Relaxed structures from a DFT study of Al(C2H5)3 adsorbed on Al/Ni-terminated NiAl(110)

They can include metastable forms and reference structures, such as a clean host or a free molecule. Learned potentials proposed many of the starting structures, and made any amorphous part.

A slab (Al33C6H15Ni32), relaxed in rev-vdW-DF2 with the first 32 atoms held:
86
Lattice="9.9787 0 0 -3.3262 9.408 0 0 0 25" pbc="T T F"
Ni 0 0 6
Al 2.495 0 6
Ni 4.989 0 6
Al 7.484 0 6
Al -0.832 2.352 6
Ni 1.663 2.352 6
Al 4.158 2.352 6
Ni 6.652 2.352 6
Ni -1.663 4.704 6
Al 0.832 4.704 6
Ni 3.326 4.704 6
Al 5.821 4.704 6
Al -2.495 7.056 6
Ni 0 7.056 6
Al 2.495 7.056 6
Ni 4.989 7.056 6
Al 0.832 1.176 8.037
Ni 3.326 1.176 8.037
Al 5.821 1.176 8.037
Ni 8.316 1.176 8.037
Ni 0 3.528 8.037
Al 2.495 3.528 8.037
Ni 4.989 3.528 8.037
Al 7.484 3.528 8.037
Al -0.832 5.88 8.037
Ni 1.663 5.88 8.037
Al 4.158 5.88 8.037
Ni 6.653 5.88 8.037
Ni -1.663 8.232 8.037
Al 0.832 8.232 8.037
Ni 3.326 8.232 8.037
Al 5.821 8.232 8.037
Al 7.477 0.014 10.049
Al 4.148 2.342 10.044
Al -0.833 2.358 10.044
Ni 1.659 2.36 10.028
Ni 6.643 2.373 10.029
Ni -1.667 4.72 10.047
Al 0.831 4.702 10.05
Ni 3.329 4.697 10.021
Ni -0.024 7.054 10.03
Al 2.484 7.057 10.042
Ni -3.314 9.402 10.032
Ni 1.664 9.405 10.029
Al 2.499 0.009 10.053
Al 5.838 4.744 10.126
Al 7.451 7.024 10.111
Ni 4.99 7.059 10.059
Ni 3.32 1.183 11.99
Ni 8.309 1.206 11.971
Ni -0.014 3.538 11.976
Ni 4.949 3.476 11.951
Ni 1.657 5.886 11.966
Ni -1.672 8.242 11.981
Ni 3.309 8.232 11.965
Al 7.476 3.535 12.115
Al -0.815 5.881 12.145
Al 4.115 5.873 12.106
Al 5.788 8.295 12.113
Al 0.829 1.195 12.154
Al 5.817 1.167 12.161
Al 2.478 3.533 12.177
Al 0.816 8.239 12.152
Ni 6.598 5.955 12.393
Al -2.217 7.279 14.226
C 6.008 5.74 14.423
H 4.912 5.899 14.404
H 5.721 3.582 14.534
H -0.426 5.346 14.818
H 1.015 7.422 14.812
H 6.153 9.25 14.877
H 7.358 4.095 14.999
C 6.293 4.371 15.05
H 1.188 0.244 15.151
H 6.238 6.506 15.208
C -0.803 6.281 15.268
C -2.885 8.849 15.3
C 0.373 7.175 15.677
H 5.998 4.351 16.115
H 0.04 8.131 16.111
H -1.36 5.959 16.171
H 1.029 6.687 16.417
C 6.915 8.568 16.8
H 6.13 7.817 16.988
H -2.139 8.189 17.26
H 9.95 0.067 17.355

A slab (Al33C6H15Ni32), relaxed in rev-vdW-DF2 with the first 32 atoms held:
86
Lattice="9.9787 0 0 -3.3262 9.408 0 0 0 25" pbc="T T F"
Ni 0 0 6
Al 2.495 0 6
Ni 4.989 0 6
Al 7.484 0 6
Al -0.832 2.352 6
Ni 1.663 2.352 6
Al 4.158 2.352 6
Ni 6.652 2.352 6
Ni -1.663 4.704 6
Al 0.832 4.704 6
Ni 3.326 4.704 6
Al 5.821 4.704 6
Al -2.495 7.056 6
Ni 0 7.056 6
Al 2.495 7.056 6
Ni 4.989 7.056 6
Al 0.832 1.176 8.037
Ni 3.326 1.176 8.037
Al 5.821 1.176 8.037
Ni 8.316 1.176 8.037
Ni 0 3.528 8.037
Al 2.495 3.528 8.037
Ni 4.989 3.528 8.037
Al 7.484 3.528 8.037
Al -0.832 5.88 8.037
Ni 1.663 5.88 8.037
Al 4.158 5.88 8.037
Ni 6.653 5.88 8.037
Ni -1.663 8.232 8.037
Al 0.832 8.232 8.037
Ni 3.326 8.232 8.037
Al 5.821 8.232 8.037
Al 2.499 -0.001 10.041
Ni 6.647 2.352 10.021
Al 0.837 4.702 10.037
Ni 3.329 4.698 10.023
Ni 8.311 4.71 10.017
Ni 0.003 7.059 10.023
Ni 4.994 7.056 10.025
Ni 1.659 9.402 10.029
Al 4.163 9.404 10.041
Ni 0.029 0.029 10.078
Ni 1.639 2.317 10.081
Al 4.147 2.343 10.07
Al 9.138 2.357 10.058
Al 5.821 4.702 10.055
Al 2.505 7.048 10.053
Al -2.491 7.067 10.07
Ni 0.001 3.554 11.948
Ni 3.286 1.112 12.006
Ni 8.299 1.171 11.957
Ni 4.995 3.524 11.978
Ni 1.667 5.859 11.969
Ni 6.65 5.872 11.975
Ni 3.343 8.233 11.97
Ni -1.602 8.291 12.008
Al 5.817 1.175 12.13
Al 2.512 3.524 12.127
Al -0.835 5.888 12.131
Al 0.871 8.198 12.127
Al 5.835 8.222 12.127
Al 7.487 3.53 12.154
Al 4.162 5.877 12.161
Al 0.776 1.214 12.478
Al -1.033 9.309 14.314
H 0.619 2.519 14.464
H 8.464 1.246 14.559
C 0.658 1.429 14.663
H 4.238 1.613 14.797
H -0.412 6.139 14.778
H 7.317 7.323 14.946
H 1.434 9.361 15.04
C 3.923 0.651 15.238
C 9.294 0.949 15.222
H 5.921 9.262 15.317
C -1.758 7.771 15.389
H 1.417 1.412 15.477
C -0.724 6.682 15.69
H 0.2 7.093 16.13
H 9.095 1.38 16.218
H -2.081 8.243 16.338
H -1.111 5.92 16.388
C 3.727 0.805 16.756
H 2.946 1.545 16.999
H 0.107 9.266 17.233
H 4.649 1.148 17.254

A slab (Al33C6H15Ni32), relaxed in rev-vdW-DF2 with the first 32 atoms held:
86
Lattice="9.9787 0 0 -3.3262 9.408 0 0 0 25" pbc="T T F"
Ni 0 0 6
Al 2.495 0 6
Ni 4.989 0 6
Al 7.484 0 6
Al -0.832 2.352 6
Ni 1.663 2.352 6
Al 4.158 2.352 6
Ni 6.652 2.352 6
Ni -1.663 4.704 6
Al 0.832 4.704 6
Ni 3.326 4.704 6
Al 5.821 4.704 6
Al -2.495 7.056 6
Ni 0 7.056 6
Al 2.495 7.056 6
Ni 4.989 7.056 6
Al 0.832 1.176 8.037
Ni 3.326 1.176 8.037
Al 5.821 1.176 8.037
Ni 8.316 1.176 8.037
Ni 0 3.528 8.037
Al 2.495 3.528 8.037
Ni 4.989 3.528 8.037
Al 7.484 3.528 8.037
Al -0.832 5.88 8.037
Ni 1.663 5.88 8.037
Al 4.158 5.88 8.037
Ni 6.653 5.88 8.037
Ni -1.663 8.232 8.037
Al 0.832 8.232 8.037
Ni 3.326 8.232 8.037
Al 5.821 8.232 8.037
Ni 0.003 0.003 10.023
Ni 4.995 0 10.025
Ni 1.659 2.346 10.029
Al 4.163 2.348 10.041
Al -0.827 2.351 10.041
Ni 3.321 4.704 10.021
Al -2.489 7.054 10.037
Ni 0.003 7.05 10.023
Ni 4.985 7.062 10.017
Al 7.488 0.011 10.07
Ni 6.681 2.381 10.078
Al 0.821 4.695 10.07
Al 5.812 4.709 10.059
Ni 8.291 4.669 10.081
Al 2.495 7.054 10.056
Al -0.822 9.4 10.053
Ni 6.654 5.905 11.949
Ni 3.343 1.177 11.97
Ni 8.377 1.236 12.009
Ni -0.04 3.464 12.005
Ni 4.973 3.523 11.957
Ni 1.669 5.876 11.978
Ni -1.659 8.211 11.969
Ni 3.325 8.224 11.976
Al 0.871 1.142 12.127
Al 5.835 1.166 12.128
Al 2.491 3.527 12.13
Al -0.814 5.876 12.127
Al 5.817 8.239 12.131
Al 4.162 5.882 12.154
Al 0.836 8.229 12.161
Al 7.429 3.566 12.478
Al 8.955 2.264 14.314
H 7.268 4.871 14.464
H 5.141 3.586 14.562
C 7.313 3.782 14.665
H 0.914 3.986 14.791
H 6.287 8.517 14.781
H 7.344 0.264 14.946
H 1.442 2.328 15.037
C 0.604 3.025 15.235
C 5.973 3.295 15.225
H 5.932 2.199 15.322
C 8.243 0.721 15.389
H 8.071 3.77 15.479
C 5.962 9.051 15.693
H 0.224 0.063 16.142
H 5.772 3.726 16.22
H 7.914 1.19 16.338
H 5.579 8.281 16.385
C 0.41 3.181 16.753
H -0.374 3.919 16.996
H 0.12 2.234 17.233
H 1.331 3.53 17.249

A slab (Al33C6H15Ni32), relaxed in rev-vdW-DF2 with the first 32 atoms held:
86
Lattice="9.9787 0 0 -3.3262 9.408 0 0 0 25" pbc="T T F"
Ni 0 0 6
Al 2.495 0 6
Ni 4.989 0 6
Al 7.484 0 6
Al -0.832 2.352 6
Ni 1.663 2.352 6
Al 4.158 2.352 6
Ni 6.652 2.352 6
Ni -1.663 4.704 6
Al 0.832 4.704 6
Ni 3.326 4.704 6
Al 5.821 4.704 6
Al -2.495 7.056 6
Ni 0 7.056 6
Al 2.495 7.056 6
Ni 4.989 7.056 6
Al 0.832 1.176 8.037
Ni 3.326 1.176 8.037
Al 5.821 1.176 8.037
Ni 8.316 1.176 8.037
Ni 0 3.528 8.037
Al 2.495 3.528 8.037
Ni 4.989 3.528 8.037
Al 7.484 3.528 8.037
Al -0.832 5.88 8.037
Ni 1.663 5.88 8.037
Al 4.158 5.88 8.037
Ni 6.653 5.88 8.037
Ni -1.663 8.232 8.037
Al 0.832 8.232 8.037
Ni 3.326 8.232 8.037
Al 5.821 8.232 8.037
Ni 6.647 2.354 10.02
Al 0.838 4.701 10.037
Ni 3.331 4.699 10.022
Ni 8.311 4.711 10.017
Ni 0.004 7.058 10.026
Ni 4.996 7.058 10.025
Al -0.829 9.403 10.043
Ni 1.658 9.403 10.025
Al 4.162 9.405 10.04
Ni 0.026 0.03 10.078
Ni 1.639 2.315 10.082
Al 4.147 2.343 10.071
Al 9.138 2.358 10.059
Al 5.823 4.705 10.056
Al 2.505 7.048 10.053
Al -2.489 7.069 10.073
Ni 0.002 3.554 11.949
Ni 3.282 1.103 12.007
Ni 8.297 1.17 11.955
Ni 4.998 3.528 11.976
Ni 1.667 5.86 11.97
Ni 6.655 5.876 11.979
Ni 3.345 8.233 11.968
Ni -1.602 8.29 12.018
Al 5.816 1.175 12.126
Al 2.512 3.524 12.124
Al -0.835 5.884 12.13
Al 0.877 8.201 12.123
Al 5.835 8.222 12.129
Al 7.488 3.53 12.155
Al 4.163 5.877 12.161
Al 0.773 1.218 12.474
Al 2.399 0.053 14.309
H 0.509 2.509 14.466
H 8.46 1.082 14.561
C 0.635 1.426 14.661
H 4.208 1.923 14.769
H 0.033 6.387 14.808
H -2.343 7.316 14.938
H 4.837 0.307 15.062
C 9.314 0.831 15.212
C 3.955 0.955 15.233
H 6.026 9.141 15.279
C -1.497 7.862 15.385
H 1.388 1.465 15.48
C -0.352 6.896 15.71
H 9.089 1.218 16.22
H 0.51 7.41 16.165
H -1.883 8.305 16.326
H -0.665 6.101 16.409
C 3.729 1.136 16.743
H 2.904 1.838 16.956
H 3.483 0.187 17.244
H 4.623 1.545 17.243

A slab (Al33C6H15Ni32), relaxed in rev-vdW-DF2 with the first 32 atoms held:
86
Lattice="9.9787 0 0 -3.3262 9.408 0 0 0 25" pbc="T T F"
Ni 0 0 6
Al 2.495 0 6
Ni 4.989 0 6
Al 7.484 0 6
Al -0.832 2.352 6
Ni 1.663 2.352 6
Al 4.158 2.352 6
Ni 6.652 2.352 6
Ni -1.663 4.704 6
Al 0.832 4.704 6
Ni 3.326 4.704 6
Al 5.821 4.704 6
Al -2.495 7.056 6
Ni 0 7.056 6
Al 2.495 7.056 6
Ni 4.989 7.056 6
Al 0.832 1.176 8.037
Ni 3.326 1.176 8.037
Al 5.821 1.176 8.037
Ni 8.316 1.176 8.037
Ni 0 3.528 8.037
Al 2.495 3.528 8.037
Ni 4.989 3.528 8.037
Al 7.484 3.528 8.037
Al -0.832 5.88 8.037
Ni 1.663 5.88 8.037
Al 4.158 5.88 8.037
Ni 6.653 5.88 8.037
Ni -1.663 8.232 8.037
Al 0.832 8.232 8.037
Ni 3.326 8.232 8.037
Al 5.821 8.232 8.037
Ni 6.647 2.352 10.021
Al 0.838 4.701 10.037
Ni 3.33 4.698 10.023
Ni 8.311 4.71 10.017
Ni 0.003 7.058 10.023
Ni 4.995 7.056 10.025
Al -0.827 9.406 10.041
Ni 1.659 9.402 10.029
Al 4.163 9.404 10.041
Ni 0.029 0.029 10.078
Ni 1.639 2.317 10.081
Al 4.148 2.342 10.07
Al 9.139 2.357 10.058
Al 5.821 4.702 10.056
Al 2.505 7.048 10.053
Al -2.491 7.067 10.07
Ni 0.002 3.553 11.949
Ni 3.286 1.111 12.006
Ni 8.3 1.171 11.957
Ni 4.996 3.524 11.978
Ni 1.667 5.859 11.969
Ni 6.651 5.872 11.976
Ni 3.344 8.232 11.969
Ni -1.601 8.291 12.009
Al 5.818 1.175 12.129
Al 2.513 3.524 12.127
Al -0.835 5.887 12.131
Al 0.872 8.198 12.126
Al 5.835 8.222 12.128
Al 7.488 3.53 12.154
Al 4.163 5.876 12.161
Al 0.776 1.213 12.478
Al -1.016 9.326 14.313
H 0.609 2.517 14.465
H 8.467 1.223 14.563
C 0.66 1.428 14.665
H 4.244 1.647 14.789
H -0.343 6.172 14.781
H 7.364 7.317 14.946
H 1.448 9.398 15.039
C 3.935 0.686 15.234
C 9.301 0.932 15.225
H 5.939 9.245 15.318
C -1.719 7.779 15.389
H 1.419 1.419 15.479
C -0.667 6.708 15.693
H 0.247 7.134 16.137
H 9.099 1.36 16.221
H -2.05 8.247 16.338
H -1.044 5.939 16.389
C 3.739 0.845 16.752
H 2.956 1.583 16.992
H 4.66 1.194 17.248
H 0.123 9.306 17.233
